Relaxed structures: Pnma PtGe(001) on Fm-3m Ac(100)

3 cells of PtGe(001) on 4 of Ac(100), with [100] along [001]; the film is strained by +1.6% and −1.7% in the plane and +0.4% along its normal. The learned potential PET-MAD placed the film on the substrate, for up to three pairs of terminations. DFT then relaxed up to 6 Å on each side of the interface, with the rest of the substrate held and the rest of the film rigid, and the same atoms of each slab alone.

The interface (20 Ac, 24 Ge and 24 Pt atoms), relaxed in r2SCAN+rVV10:
68
Lattice="4.0002 4.0002 0 -8.0005 8.0005 0 0 0 38.4" pbc="T T F"
Ac -0.002 0.007 7.279
Ac -4.003 4.007 7.279
Ac -0.002 4.007 7.279
Ac -4.003 8.008 7.279
Ac -1.999 2.006 9.885
Ac 2.001 2.006 9.885
Ac -6 6.006 9.885
Ac -1.999 6.006 9.885
Ac 0 0 12.569
Ac -4 4 12.569
Ac 0 4 12.569
Ac -4 8.001 12.569
Ac -1.902 2.07 15.211
Ac -2.024 6.034 15.287
Ac -5.931 9.935 15.284
Ac -5.953 6.012 15.474
Ac 0.213 4.126 17.737
Ac -3.856 8.078 18.6
Ac -0.163 0.434 18.671
Ac -3.471 3.745 18.674
Ge -5.882 6.009 19.685
Ge 1.714 2.612 20.02
Ge -1.273 5.608 20.025
Pt -0.821 3.076 20.749
Pt -3.622 5.942 20.95
Pt -5.967 8.268 20.964
Pt 1.206 5.06 21.108
Pt -1.464 7.783 21.369
Pt -4.097 10.404 21.359
Ge -0.292 0.949 22.013
Ge -2.937 3.589 22.009
Ge -5.594 6.288 22.376
Ge 0.012 3.882 23.061
Ge -2.684 6.521 23.217
Ge -5.349 9.191 23.223
Pt 2.534 3.759 23.835
Pt -0.105 6.398 23.835
Pt -2.88 8.983 23.924
Pt 0.531 1.795 24.499
Pt -2.08 4.407 24.495
Pt -4.853 7.027 24.666
Ge 1.98 5.849 25.153
Ge -0.675 8.475 25.188
Ge -3.395 11.192 25.188
Ge 1.765 2.963 26.302
Ge -0.902 5.63 26.302
Ge -3.569 8.297 26.302
Pt -0.8 3.084 26.953
Pt -3.467 5.751 26.953
Pt -6.134 8.418 26.953
Pt 1.208 5.075 27.582
Pt -1.459 7.742 27.582
Pt -4.126 10.409 27.582
Ge -0.27 0.94 28.228
Ge -2.937 3.606 28.228
Ge -5.603 6.273 28.228
Ge 0 3.873 29.423
Ge -2.667 6.54 29.423
Ge -5.333 9.207 29.423
Pt 2.514 3.724 30.062
Pt -0.153 6.391 30.062
Pt -2.819 9.058 30.062
Pt 0.477 1.682 30.485
Pt -2.19 4.349 30.485
Pt -4.857 7.016 30.485
Ge 1.999 5.87 31.274
Ge -0.667 8.537 31.274
Ge -3.334 11.204 31.274

The strained slab of Pnma PtGe(001) alone (24 Ge and 24 Pt atoms), relaxed in r2SCAN+rVV10:
48
Lattice="4.0002 4.0002 0 -8.0005 8.0005 0 0 0 25.6" pbc="T T F"
Ge 1.89 3.022 7.143
Ge -0.783 5.685 7.147
Ge -3.449 8.356 7.143
Pt -0.63 3.18 8.133
Pt -3.29 5.841 8.132
Pt -5.957 8.509 8.132
Pt 1.312 5.111 8.465
Pt -1.356 7.783 8.461
Pt -4.018 10.445 8.463
Ge -0.173 0.963 9.04
Ge -2.841 3.629 9.053
Ge -5.499 6.301 9.059
Ge 0.147 3.949 10.35
Ge -2.515 6.621 10.347
Ge -5.186 9.285 10.349
Pt 2.704 3.838 10.952
Pt 0.036 6.496 10.958
Pt -2.638 9.17 10.957
Pt 0.701 1.84 11.621
Pt -1.972 4.506 11.621
Pt -4.633 7.167 11.619
Ge -1.859 1.939 12.24
Ge -4.53 4.604 12.241
Ge -7.197 7.276 12.24
Ge 1.931 3.057 13.373
Ge -0.736 5.724 13.373
Ge -3.403 8.391 13.373
Pt -0.635 3.178 14.023
Pt -3.301 5.845 14.023
Pt -5.968 8.511 14.023
Pt 1.373 5.169 14.652
Pt -1.294 7.836 14.652
Pt -3.96 10.503 14.652
Ge -0.104 1.033 15.299
Ge -2.771 3.7 15.299
Ge -5.438 6.367 15.299
Ge 0.166 3.966 16.493
Ge -2.501 6.633 16.493
Ge -5.168 9.3 16.493
Pt 2.68 3.818 17.133
Pt 0.013 6.485 17.133
Pt -2.654 9.152 17.133
Pt 0.643 1.776 17.555
Pt -2.024 4.443 17.555
Pt -4.691 7.109 17.555
Ge -1.835 1.964 18.344
Ge -4.502 4.63 18.344
Ge -7.169 7.297 18.344
